Relaxed structures from a DFT study of these cases:
- tetrakis(tert-butoxo)hafnium adsorbed on a full inhibitor layer of acetylacetone (enol) (bound by Hacac → C5H7O2* + ½ H2; 2.7 per nm²) on bare Cu(111)
- the reaction [C5H7O2]* + Hf(OtBu)4 → OtBu* + [C5H7O2]Hf(OtBu)3* (Hf(OtBu)4 = tetrakis(tert-butoxo)hafnium) at a full inhibitor layer of acetylacetone (enol) (bound by Hacac → C5H7O2* + ½ H2; 2.7 per nm²) on bare Cu(111)
- the reaction Hf(OtBu)4 → C16H35HfO4* + H* (by C-H scission; Hf(OtBu)4 = tetrakis(tert-butoxo)hafnium) at a full inhibitor layer of acetylacetone (enol) (bound by Hacac → C5H7O2* + ½ H2; 2.7 per nm²) on bare Cu(111)
- the reaction Hf(OtBu)4 → Hf(OtBu)3* + OtBu* (Hf(OtBu)4 = tetrakis(tert-butoxo)hafnium) at a full inhibitor layer of acetylacetone (enol) (bound by Hacac → C5H7O2* + ½ H2; 2.7 per nm²) on bare Cu(111)
- tetrakis(tert-butoxo)hafnium adsorbed on a full inhibitor layer of acetylacetone (enol) (bound by Hacac → C5H7O2* + ½ H2; 2.7 per nm²), less one molecule per cell, on bare Cu(111)
- the reaction Hf(OtBu)4 → Hf(OtBu)3* + OtBu* (Hf(OtBu)4 = tetrakis(tert-butoxo)hafnium) at a full inhibitor layer of acetylacetone (enol) (bound by Hacac → C5H7O2* + ½ H2; 2.7 per nm²), less one molecule per cell, on bare Cu(111)
- the reaction Hf(OtBu)4 → C16H35HfO4* + H* (by C-H scission; Hf(OtBu)4 = tetrakis(tert-butoxo)hafnium) at a full inhibitor layer of acetylacetone (enol) (bound by Hacac → C5H7O2* + ½ H2; 2.7 per nm²), less one molecule per cell, on bare Cu(111)

They can include metastable forms and reference structures, such as a clean host or a free molecule. Learned potentials proposed many of the starting structures, and made any amorphous part.

A slab (C36Cu108H64HfO12), relaxed in r2SCAN+rVV10 with the first 54 atoms held:
221
Lattice="13.0813 0 0 -6.5407 11.3288 0 0 0 32.5" pbc="T T F"
Cu 2.907 0 6
Cu 7.267 0 6
Cu 11.628 0 6
Cu 0.727 1.259 6
Cu 5.087 1.259 6
Cu 9.448 1.259 6
Cu -1.454 2.518 6
Cu 2.907 2.518 6
Cu 7.267 2.518 6
Cu 0.727 3.776 6
Cu 5.087 3.776 6
Cu 9.448 3.776 6
Cu -1.454 5.035 6
Cu 2.907 5.035 6
Cu 7.267 5.035 6
Cu -3.634 6.294 6
Cu 0.727 6.294 6
Cu 5.087 6.294 6
Cu -1.454 7.553 6
Cu 2.907 7.553 6
Cu 7.267 7.553 6
Cu -3.634 8.811 6
Cu 0.727 8.811 6
Cu 5.087 8.811 6
Cu -5.814 10.07 6
Cu -1.453 10.07 6
Cu 2.907 10.07 6
Cu 1.454 0 8.056
Cu 5.814 0 8.056
Cu 10.174 0 8.056
Cu -0.727 1.259 8.056
Cu 3.634 1.259 8.056
Cu 7.994 1.259 8.056
Cu 1.454 2.518 8.056
Cu 5.814 2.518 8.056
Cu 10.174 2.518 8.056
Cu -0.727 3.776 8.056
Cu 3.634 3.776 8.056
Cu 7.994 3.776 8.056
Cu -2.907 5.035 8.056
Cu 1.454 5.035 8.056
Cu 5.814 5.035 8.056
Cu -0.727 6.294 8.056
Cu 3.634 6.294 8.056
Cu 7.994 6.294 8.056
Cu -2.907 7.553 8.056
Cu 1.454 7.553 8.056
Cu 5.814 7.553 8.056
Cu -5.087 8.811 8.056
Cu -0.727 8.811 8.056
Cu 3.634 8.811 8.056
Cu -2.907 10.07 8.056
Cu 1.454 10.07 8.056
Cu 5.814 10.07 8.056
Cu 8.714 -0.001 10.1
Cu 13.08 -0.001 10.11
Cu 2.153 1.245 10.094
Cu 6.534 1.243 10.07
Cu 10.895 1.245 10.103
Cu -0.004 2.504 10.129
Cu 4.358 2.502 10.065
Cu 8.723 2.499 10.096
Cu -2.179 3.772 10.107
Cu 2.166 3.779 10.125
Cu 6.543 3.782 10.095
Cu 4.331 5.015 10.092
Cu 8.719 5.023 10.108
Cu -2.182 6.267 10.119
Cu 6.552 6.285 10.083
Cu 0.003 7.52 10.093
Cu 4.329 7.535 10.087
Cu -4.36 7.551 10.116
Cu -2.208 8.798 10.11
Cu 2.179 8.782 10.092
Cu 6.543 8.801 10.104
Cu -4.369 10.04 10.132
Cu -0.01 10.054 10.06
Cu 4.352 10.063 10.079
Cu -2.186 11.314 10.07
Cu -0.009 5.019 10.18
Cu 2.17 6.285 10.191
Cu 5.082 6.276 12.038
Cu 5.091 1.229 12.107
Cu 2.963 2.473 12.075
Cu 7.227 2.476 12.094
Cu 11.623 2.486 12.088
Cu 5.092 3.732 12.099
Cu 9.391 3.755 12.105
Cu -3.609 6.294 12.102
Cu -1.458 7.571 12.089
Cu 7.215 7.577 12.132
Cu 0.707 8.837 12.061
Cu 5.067 8.786 12.077
Cu 7.27 10.031 12.146
Cu -1.44 10.072 12.103
Cu 2.88 10.06 12.107
Cu -3.595 11.321 12.084
Cu 0.697 11.306 12.116
Cu 5.039 11.265 12.108
Cu 0.763 1.222 12.178
Cu 9.388 1.176 12.176
Cu 0.739 3.772 12.19
Cu -1.485 5.01 12.225
Cu 2.92 4.988 12.21
Cu 7.227 4.966 12.156
Cu 0.69 6.291 12.227
Cu 2.922 7.611 12.241
Cu -3.618 8.809 12.256
O 10.217 2.364 13.677
O 8.023 6.285 13.654
O 6.524 11.187 13.773
O 0.659 2.541 13.879
O -1.939 4.981 14.195
O 3.027 5.233 14.208
O 0.552 6.721 14.225
O -3.737 8.886 14.267
H 5.525 5.751 14.43
C 3.496 6.363 14.537
C 2.751 7.581 14.535
C 1.327 7.636 14.622
H 4.014 1.961 14.737
H 6.464 2.446 14.672
H 10.621 0.085 14.806
H 8.363 4.024 14.761
H -0.239 9.085 14.825
C 10.475 2.194 14.941
C 8.257 6.124 14.921
H 3.279 8.454 14.905
H 4.361 0.243 14.972
H 6.877 0.764 14.99
C -6.351 11.235 15.044
C 0.848 2.31 15.116
C 4.903 6.394 15.058
H 5.329 7.395 15.098
C 0.707 8.827 15.31
H 6.879 9.126 15.274
H 1.369 9.694 15.31
C -1.855 4.538 15.365
C -3.812 8.381 15.415
H 9.102 0.661 15.45
C 10.181 0.83 15.477
C 4.199 1.191 15.494
C 6.638 1.718 15.47
H 6.889 4.589 15.525
C 7.966 4.766 15.461
H 0.997 4.382 15.578
C 0.619 1.049 15.707
C 10.959 3.198 15.755
H 2.463 3.477 15.82
C 8.756 7.109 15.755
H 5.356 9.813 15.816
C 6.44 9.975 15.801
C 1.375 3.43 15.95
H -1.236 6.47 16.041
H 3.307 1.099 16.117
H 7.491 2.048 16.067
H 4.888 5.963 16.066
C 5.401 1.58 16.337
H 0.498 8.548 16.35
H 8.406 4.606 16.444
H -2.188 9.291 16.443
H 10.549 0.693 16.494
C -1.482 5.5 16.467
C -3.274 9.221 16.547
H -3.664 10.236 16.459
H 0.773 0.976 16.776
H 11.115 2.953 16.799
H 8.83 6.839 16.8
H 6.8 10.003 16.83
O 5.126 2.849 16.935
H 1.155 3.295 17.009
H -0.63 5.117 17.032
H -0.626 10.917 17.027
H 1.661 6.365 17.1
H -2.315 5.6 17.169
H 3.691 7.862 17.158
C 5.652 0.561 17.448
H -3.509 8.813 17.529
H 4.756 0.437 18.063
H 6.476 0.895 18.083
O 3.832 5.408 18.175
C 1.658 6.379 18.192
C 3.732 7.793 18.245
H 7.968 3.127 18.26
H 7.16 5.545 18.29
H 1.208 5.448 18.545
H 1.042 7.214 18.535
H 2.015 0.257 18.629
Hf 4.445 3.611 18.572
H 4.779 7.827 18.555
C 3.087 6.492 18.713
H 3.213 8.657 18.668
H 0.451 2.24 18.938
C 8.204 3.213 19.324
O 3.058 2.535 19.358
H 9.246 3.529 19.425
C 7.398 5.59 19.356
H 8.416 5.974 19.466
C 2.24 0.32 19.696
H 8.094 2.227 19.781
O 5.926 3.757 19.807
H 6.709 6.293 19.829
H -3.302 11.241 19.86
C 0.765 2.33 19.98
C 7.258 4.208 19.993
C 2.176 1.774 20.16
C 3.114 6.398 20.237
H -5.019 11.033 20.242
H 0.739 3.385 20.259
H 0.051 1.788 20.603
H 2.669 5.453 20.563
H 4.143 6.439 20.6
H 2.551 7.214 20.695
C 7.522 4.279 21.493
C 2.623 1.896 21.613
H 3.649 1.542 21.719
H 8.539 4.62 21.696
H 2.586 2.94 21.932
H 7.386 3.294 21.942
H 6.821 4.971 21.963
H 1.98 1.309 22.272

A slab (C36Cu108H64HfO12), relaxed in r2SCAN+rVV10 with the first 54 atoms held:
221
Lattice="13.0813 0 0 -6.5407 11.3288 0 0 0 32.5" pbc="T T F"
Cu 2.907 0 6
Cu 7.267 0 6
Cu 11.628 0 6
Cu 0.727 1.259 6
Cu 5.087 1.259 6
Cu 9.448 1.259 6
Cu -1.454 2.518 6
Cu 2.907 2.518 6
Cu 7.267 2.518 6
Cu 0.727 3.776 6
Cu 5.087 3.776 6
Cu 9.448 3.776 6
Cu -1.454 5.035 6
Cu 2.907 5.035 6
Cu 7.267 5.035 6
Cu -3.634 6.294 6
Cu 0.727 6.294 6
Cu 5.087 6.294 6
Cu -1.454 7.553 6
Cu 2.907 7.553 6
Cu 7.267 7.553 6
Cu -3.634 8.811 6
Cu 0.727 8.811 6
Cu 5.087 8.811 6
Cu -5.814 10.07 6
Cu -1.453 10.07 6
Cu 2.907 10.07 6
Cu 1.454 0 8.056
Cu 5.814 0 8.056
Cu 10.174 0 8.056
Cu -0.727 1.259 8.056
Cu 3.634 1.259 8.056
Cu 7.994 1.259 8.056
Cu 1.454 2.518 8.056
Cu 5.814 2.518 8.056
Cu 10.174 2.518 8.056
Cu -0.727 3.776 8.056
Cu 3.634 3.776 8.056
Cu 7.994 3.776 8.056
Cu -2.907 5.035 8.056
Cu 1.454 5.035 8.056
Cu 5.814 5.035 8.056
Cu -0.727 6.294 8.056
Cu 3.634 6.294 8.056
Cu 7.994 6.294 8.056
Cu -2.907 7.553 8.056
Cu 1.454 7.553 8.056
Cu 5.814 7.553 8.056
Cu -5.087 8.811 8.056
Cu -0.727 8.811 8.056
Cu 3.634 8.811 8.056
Cu -2.907 10.07 8.056
Cu 1.454 10.07 8.056
Cu 5.814 10.07 8.056
Cu 2.153 1.246 10.104
Cu 6.533 1.241 10.071
Cu 10.894 1.242 10.11
Cu -0.005 2.5 10.118
Cu 4.362 2.501 10.069
Cu 8.721 2.502 10.091
Cu 2.17 3.775 10.121
Cu 6.543 3.781 10.094
Cu 10.902 3.771 10.103
Cu 4.333 5.018 10.101
Cu 8.724 5.028 10.116
Cu -2.176 6.29 10.14
Cu 2.161 6.272 10.122
Cu 6.55 6.281 10.086
Cu -0.004 7.527 10.114
Cu 4.355 7.532 10.06
Cu -4.361 7.552 10.123
Cu -2.204 8.788 10.149
Cu 2.169 8.797 10.063
Cu 6.54 8.802 10.11
Cu -4.366 10.041 10.135
Cu -0.018 10.053 10.068
Cu 4.354 10.063 10.086
Cu -2.191 11.318 10.071
Cu 2.174 11.328 10.104
Cu 6.54 11.326 10.11
Cu -0.008 5.024 10.164
Cu 5.088 1.243 12.115
Cu 2.96 2.489 12.09
Cu 7.219 2.479 12.087
Cu 11.636 2.481 12.095
Cu 5.08 3.748 12.115
Cu 9.393 3.754 12.103
Cu -3.599 6.306 12.122
Cu 5.067 6.279 12.077
Cu 2.929 7.586 12.064
Cu 7.213 7.563 12.128
Cu 5.056 8.762 12.104
Cu 0.748 8.863 12.066
Cu 2.886 10.038 12.132
Cu 7.265 10.023 12.144
Cu -1.447 10.108 12.104
Cu -3.603 11.327 12.101
Cu 0.698 11.317 12.127
Cu 5.035 11.257 12.117
Cu 0.772 1.22 12.188
Cu 9.387 1.17 12.167
Cu 0.743 3.758 12.154
Cu -1.479 5.01 12.174
Cu 2.955 5.007 12.211
Cu 7.219 4.968 12.152
Cu 0.746 6.306 12.204
Cu -1.453 7.615 12.185
Cu -3.645 8.829 12.293
O 10.106 2.434 13.66
O 7.987 6.25 13.657
O 6.344 11.245 13.753
O 0.435 2.596 13.872
O 1.997 5.73 13.907
O -0.252 7.345 13.874
O -1.899 4.974 14.115
O -3.783 8.782 14.353
H 6.092 4.891 14.715
H 4.442 6.604 14.691
H 3.192 2.201 14.768
H 5.631 2.741 14.781
C 9.89 2.47 14.939
C 7.637 6.322 14.904
C 2.353 6.487 14.88
C 0.31 7.918 14.865
H 0.005 10.008 14.919
C 12.628 0.06 15.008
H 3.578 0.487 14.966
H 8.329 1.045 15.015
H 6.06 1.06 15.056
C 0.241 2.451 15.12
H 4.608 9.877 15.182
H 9.922 0.378 15.262
C -2.323 4.783 15.279
H -1.445 9.07 15.256
H 7.575 4.284 15.425
C 6.893 5.14 15.417
C 3.715 6.251 15.439
C 1.548 7.513 15.388
C -4.372 8.533 15.436
C -0.371 9.119 15.445
C 9.287 1.231 15.512
C 3.374 1.416 15.509
H 0.392 4.544 15.464
C 5.796 1.994 15.56
H 3.879 5.179 15.571
H 6.214 9.342 15.594
C -0.231 1.251 15.694
C 10.157 3.578 15.726
C 7.918 7.395 15.729
C 5.525 10.185 15.699
H -2.333 6.849 15.768
C 0.58 3.614 16
H 2.47 1.284 16.105
H 6.631 2.31 16.188
H 1.655 3.58 16.219
H 1.943 8.091 16.214
H -4.617 10.493 16.234
C -2.129 5.904 16.269
C 4.544 1.806 16.394
H 6.477 5.287 16.414
H 3.891 6.767 16.381
H -0.157 9.232 16.509
H 9.145 1.284 16.591
H -1.081 5.924 16.586
C -4.197 9.536 16.55
H 7.535 7.325 16.74
H -3.132 9.703 16.722
H -0.439 1.262 16.757
H 9.895 3.513 16.776
H 5.315 10.363 16.754
H 0.033 3.589 16.942
O 4.22 3.049 17.026
H -1.432 11.142 17.032
H -2.764 5.801 17.149
C 4.798 0.76 17.476
H -4.67 9.226 17.482
H 1.277 6.601 18.026
H 3.894 0.586 18.064
H 5.597 1.095 18.145
H 3.336 8.103 18.061
H 7.945 2.632 18.187
H 7.85 5.111 18.315
H 1.583 0.889 18.578
Hf 4.191 3.724 18.842
O 3.555 5.552 18.766
H 0.552 2.255 19.024
C 1.385 6.478 19.105
C 3.456 7.908 19.128
C 8.08 2.59 19.27
C 1.066 1.372 19.41
C 7.884 5.083 19.407
H 0.977 5.503 19.383
H 4.523 7.92 19.361
H 9.15 2.639 19.488
C 2.859 6.552 19.495
H 7.692 1.636 19.631
O 5.973 3.66 19.561
H 0.803 7.254 19.609
H 8.921 5.227 19.721
H 2.967 8.713 19.682
H 0.32 0.679 19.806
H 7.285 5.91 19.795
O 2.995 2.679 19.921
C 7.335 3.753 19.92
H 3.338 0.059 20.211
C 2.062 1.784 20.492
C 2.818 0.569 21.023
C 3.037 6.284 20.988
H 0.817 3.38 21.246
H 2.638 5.299 21.242
H 4.099 6.308 21.249
C 7.43 3.681 21.441
H -4.408 11.19 21.494
C 1.347 2.506 21.63
H 2.517 7.031 21.591
H 3.556 0.884 21.763
H 6.978 2.754 21.799
H 8.47 3.713 21.772
H 6.896 4.521 21.889
H 0.626 1.848 22.117
H 2.07 2.841 22.376

A slab (C20Cu108H28O8), relaxed in r2SCAN+rVV10 with the first 54 atoms held:
164
Lattice="13.0813 0 0 -6.5407 11.3288 0 0 0 25" pbc="T T F"
Cu 2.907 0 6
Cu 7.267 0 6
Cu 11.628 0 6
Cu 0.727 1.259 6
Cu 5.087 1.259 6
Cu 9.448 1.259 6
Cu -1.454 2.518 6
Cu 2.907 2.518 6
Cu 7.267 2.518 6
Cu 0.727 3.776 6
Cu 5.087 3.776 6
Cu 9.448 3.776 6
Cu -1.454 5.035 6
Cu 2.907 5.035 6
Cu 7.267 5.035 6
Cu -3.634 6.294 6
Cu 0.727 6.294 6
Cu 5.087 6.294 6
Cu -1.454 7.553 6
Cu 2.907 7.553 6
Cu 7.267 7.553 6
Cu -3.634 8.811 6
Cu 0.727 8.811 6
Cu 5.087 8.811 6
Cu -5.814 10.07 6
Cu -1.453 10.07 6
Cu 2.907 10.07 6
Cu 1.454 0 8.056
Cu 5.814 0 8.056
Cu 10.174 0 8.056
Cu -0.727 1.259 8.056
Cu 3.634 1.259 8.056
Cu 7.994 1.259 8.056
Cu 1.454 2.518 8.056
Cu 5.814 2.518 8.056
Cu 10.174 2.518 8.056
Cu -0.727 3.776 8.056
Cu 3.634 3.776 8.056
Cu 7.994 3.776 8.056
Cu -2.907 5.035 8.056
Cu 1.454 5.035 8.056
Cu 5.814 5.035 8.056
Cu -0.727 6.294 8.056
Cu 3.634 6.294 8.056
Cu 7.994 6.294 8.056
Cu -2.907 7.553 8.056
Cu 1.454 7.553 8.056
Cu 5.814 7.553 8.056
Cu -5.087 8.811 8.056
Cu -0.727 8.811 8.056
Cu 3.634 8.811 8.056
Cu -2.907 10.07 8.056
Cu 1.454 10.07 8.056
Cu 5.814 10.07 8.056
Cu 2.156 1.241 10.122
Cu 6.547 1.26 10.102
Cu 10.906 1.265 10.083
Cu 4.351 2.504 10.057
Cu 8.71 2.516 10.105
Cu 2.149 3.766 10.094
Cu 6.543 3.758 10.106
Cu 10.895 3.763 10.128
Cu -0.01 5.002 10.133
Cu 4.358 5.035 10.1
Cu 8.716 5.021 10.094
Cu -2.184 6.272 10.083
Cu 2.18 6.288 10.09
Cu 6.527 6.272 10.113
Cu -4.356 7.544 10.107
Cu -0.005 7.535 10.059
Cu 4.365 7.532 10.108
Cu -2.191 8.814 10.094
Cu 2.18 8.799 10.093
Cu 6.529 8.812 10.116
Cu 4.342 10.043 10.097
Cu -4.375 10.059 10.117
Cu -0.023 10.065 10.095
Cu -6.525 11.314 10.135
Cu -2.194 11.311 10.088
Cu 2.181 11.291 10.094
Cu 0 2.5 10.183
Cu 2.9 0.045 12.121
Cu 9.418 1.199 12.075
Cu 5.081 1.265 12.092
Cu 2.92 2.513 12.074
Cu 5.04 3.743 12.086
Cu 9.422 3.711 12.117
Cu 2.895 5.023 12.101
Cu 7.238 5.031 12.121
Cu 0.726 6.317 12.107
Cu 9.426 6.315 12.12
Cu 2.865 7.507 12.106
Cu 7.275 7.519 12.096
Cu -1.423 7.551 12.072
Cu -3.634 8.751 12.128
Cu 0.692 8.8 12.088
Cu 5.094 8.787 12.125
Cu 0.713 11.309 12.13
Cu 5.066 11.299 12.054
Cu 7.216 2.444 12.196
Cu 11.592 2.499 12.163
Cu 0.734 3.803 12.243
Cu -1.409 5.066 12.151
Cu 5.067 6.25 12.194
Cu 7.258 10.038 12.214
Cu -1.409 10.075 12.158
Cu 2.855 10.075 12.186
Cu 0.729 1.202 12.269
O -2.882 5.023 13.644
O -2.939 10.069 13.641
O 7.838 3.661 13.781
O 3.542 8.769 13.75
O 5.358 6.614 14.131
O 11.459 2.406 14.18
O 7.389 9.347 14.151
O 0.981 3.667 14.261
C 0.475 1.355 14.59
C 12.13 1.413 14.582
H 3.428 2.684 14.645
C 1.3 2.514 14.672
H 1.008 8.731 14.691
H 10.366 0.224 14.797
C 10.196 4.918 14.93
C 3.061 8.323 14.866
C -2.903 10.102 14.937
H 0.9 0.45 15.009
C 8.161 3.516 15.013
H 5.343 10.632 15.004
H 5.155 0.245 15.065
C 11.383 0.254 15.192
C 4.643 6.41 15.154
H -0.812 9.932 15.242
H 7.712 1.487 15.327
C 2.641 2.373 15.343
H 4.904 4.33 15.326
H -0.81 4.961 15.299
H -1.583 6.543 15.306
C -5.208 9.19 15.302
H 1.941 10.099 15.269
C 1.833 9.015 15.362
C -1.626 10.608 15.523
H 6.348 2.553 15.607
C 9.196 4.234 15.624
C -1.704 5.502 15.626
C 3.566 7.225 15.555
H 2.838 1.358 15.685
C -3.94 9.661 15.737
C 7.424 2.452 15.764
C 5.001 5.205 15.975
H 7.211 7.36 16.107
H 5.985 8.617 16.146
H 2.672 3.063 16.19
H 11.335 0.408 16.276
H 6.053 5.263 16.267
C 7.047 8.426 16.297
H 1.572 8.738 16.383
H 3.05 6.947 16.465
H -1.667 10.705 16.607
H 9.336 4.104 16.689
H -1.792 5.454 16.711
H 7.653 2.448 16.829
H -3.746 9.621 16.801
H 4.376 5.077 16.858
H 7.333 8.64 17.326

A slab (C36Cu108H64HfO12), relaxed in r2SCAN+rVV10 with the first 54 atoms held:
221
Lattice="13.0813 0 0 -6.5407 11.3288 0 0 0 32.5" pbc="T T F"
Cu 2.907 0 6
Cu 7.267 0 6
Cu 11.628 0 6
Cu 0.727 1.259 6
Cu 5.087 1.259 6
Cu 9.448 1.259 6
Cu -1.454 2.518 6
Cu 2.907 2.518 6
Cu 7.267 2.518 6
Cu 0.727 3.776 6
Cu 5.087 3.776 6
Cu 9.448 3.776 6
Cu -1.454 5.035 6
Cu 2.907 5.035 6
Cu 7.267 5.035 6
Cu -3.634 6.294 6
Cu 0.727 6.294 6
Cu 5.087 6.294 6
Cu -1.454 7.553 6
Cu 2.907 7.553 6
Cu 7.267 7.553 6
Cu -3.634 8.811 6
Cu 0.727 8.811 6
Cu 5.087 8.811 6
Cu -5.814 10.07 6
Cu -1.453 10.07 6
Cu 2.907 10.07 6
Cu 1.454 0 8.056
Cu 5.814 0 8.056
Cu 10.174 0 8.056
Cu -0.727 1.259 8.056
Cu 3.634 1.259 8.056
Cu 7.994 1.259 8.056
Cu 1.454 2.518 8.056
Cu 5.814 2.518 8.056
Cu 10.174 2.518 8.056
Cu -0.727 3.776 8.056
Cu 3.634 3.776 8.056
Cu 7.994 3.776 8.056
Cu -2.907 5.035 8.056
Cu 1.454 5.035 8.056
Cu 5.814 5.035 8.056
Cu -0.727 6.294 8.056
Cu 3.634 6.294 8.056
Cu 7.994 6.294 8.056
Cu -2.907 7.553 8.056
Cu 1.454 7.553 8.056
Cu 5.814 7.553 8.056
Cu -5.087 8.811 8.056
Cu -0.727 8.811 8.056
Cu 3.634 8.811 8.056
Cu -2.907 10.07 8.056
Cu 1.454 10.07 8.056
Cu 5.814 10.07 8.056
Cu 8.721 0.005 10.089
Cu 2.164 1.237 10.109
Cu 6.528 1.239 10.056
Cu 10.887 1.241 10.087
Cu 0.006 2.506 10.1
Cu 4.36 2.536 10.095
Cu 8.729 2.513 10.107
Cu 2.156 3.768 10.083
Cu 6.516 3.765 10.078
Cu 10.895 3.784 10.137
Cu -0.011 5.025 10.132
Cu 4.367 5.028 10.129
Cu 8.727 5.014 10.101
Cu -2.187 6.275 10.128
Cu 2.151 6.281 10.099
Cu 6.515 6.29 10.084
Cu -0.016 7.532 10.093
Cu 4.369 7.536 10.102
Cu 8.729 7.53 10.115
Cu -2.188 8.795 10.132
Cu 2.169 8.804 10.062
Cu 6.53 8.816 10.139
Cu 4.359 10.031 10.101
Cu -4.382 10.051 10.127
Cu -0.033 10.056 10.086
Cu -2.205 11.316 10.081
Cu 6.546 11.303 10.128
Cu 7.206 2.497 12.038
Cu 7.226 5.004 12.037
Cu 2.872 0.046 12.123
Cu 7.243 0 12.084
Cu 5.085 1.277 12.082
Cu 2.919 2.505 12.071
Cu 11.642 2.47 12.065
Cu 2.896 5.023 12.083
Cu 7.264 7.505 12.078
Cu -1.466 7.567 12.143
Cu 2.872 7.558 12.057
Cu -3.668 8.748 12.143
Cu 0.734 8.853 12.075
Cu -1.431 10.099 12.144
Cu 2.882 10.054 12.101
Cu 5.061 11.29 12.096
Cu 0.694 1.216 12.176
Cu 9.418 1.184 12.16
Cu 9.424 3.747 12.179
Cu 0.737 3.754 12.162
Cu -1.44 4.985 12.194
Cu 0.79 6.307 12.179
Cu 5.068 6.256 12.184
Cu 9.404 6.275 12.184
Cu 5.035 8.81 12.203
Cu 5.063 3.766 12.281
Cu 7.244 10.027 12.272
O -0.617 6.453 13.596
O -2.936 10.143 13.692
O 9.366 2.297 13.872
O 4.927 7.38 13.895
O 9.517 5.051 13.971
O 0.869 3.772 14.195
H -0.004 8.971 14.253
O 7.358 9.463 14.329
O 5.414 4.458 14.367
H 7.078 1.119 14.481
H 3.343 2.794 14.491
H 1.395 7.903 14.481
C 1.214 2.678 14.692
H 7.22 6.28 14.747
H -2.429 7.862 14.659
H 10.45 0.369 14.801
H 0.792 0.568 14.784
H 4.943 0.742 14.82
C 0.333 1.55 14.785
H 3.253 9.056 14.81
C 8.642 2.423 14.903
C -0.484 6.975 14.937
C 0.426 8.189 14.894
C -2.951 10.46 14.948
C 8.783 4.905 14.987
C 4.338 7.229 15.026
H 5.405 10.8 15.048
C 7.791 1.265 15.306
C 12.116 1.6 15.25
C 2.59 2.563 15.258
H -0.854 10.566 15.323
H 8.375 0.342 15.37
C 11.363 0.321 15.399
C -1.86 7.362 15.448
C -1.745 11.184 15.449
C 4.957 4.817 15.48
C 8.026 6.097 15.472
H 8.66 6.981 15.47
C -5.228 9.552 15.48
C 8.546 3.643 15.614
H 1.153 5.708 15.588
C 3.692 8.453 15.61
H 2.783 1.587 15.7
O 11.529 2.687 15.67
H -0.455 5.01 15.816
C 4.334 6.055 15.778
H -2.401 6.476 15.771
C -3.981 10.139 15.811
C 0.122 5.934 15.866
H 0.58 8.612 15.892
H 2.674 3.341 16.02
H 4.453 9.065 16.092
H 7.259 1.441 16.235
H 5.27 2.85 16.303
H -1.778 8.038 16.301
H 6.434 8.194 16.332
H 11.072 0.17 16.446
H 7.819 3.654 16.417
H 2.935 8.197 16.351
H 4.701 0.157 16.493
H 7.581 5.945 16.453
C 7.03 9.049 16.644
C 5.129 3.871 16.656
H 3.879 6.132 16.759
H 0.1 6.313 16.893
H -3.801 10.319 16.865
H 6.349 9.841 16.971
H 6.017 4.17 17.222
H 4.288 3.919 17.349
H 0.774 1.139 17.369
Hf 10.452 3.078 17.386
H 0.931 3.683 17.494
H 7.652 8.777 17.497
H 2.748 10.572 17.744
H -3.578 7.432 17.877
H 7 0.183 17.998
O 10.13 4.889 18.002
O 9.118 1.86 18.072
C 0.744 1.101 18.46
O -1.177 2.521 18.52
C 0.949 3.6 18.582
H 7.671 5.846 18.557
H -1.973 7.285 18.598
C 2.987 10.928 18.749
H 0.144 0.239 18.763
H 1.763 0.957 18.83
C -3.04 7.143 18.781
H 4.063 11.11 18.812
H 1.988 3.523 18.914
C 7.258 0.644 18.953
C 8.763 0.886 19.046
H 6.721 1.591 19.04
C 0.139 2.384 19.024
H 0.517 4.512 18.998
C 9.758 5.685 19.119
C 8.268 5.479 19.394
H 8.056 4.416 19.53
H 2.726 10.143 19.463
H -3.347 7.798 19.6
H 0.384 11.309 19.753
H -1.436 5.359 20.11
C -2.5 5.255 20.33
H 7.959 6.014 20.294
C 9.13 1.418 20.428
H 10.194 1.657 20.462
C 0.068 2.305 20.546
H 8.561 2.324 20.648
H 10.383 4.209 20.575
H -0.51 1.43 20.851
H 1.069 2.22 20.974
H -0.41 3.197 20.953
H 8.91 0.679 21.202
H -2.738 5.868 21.201
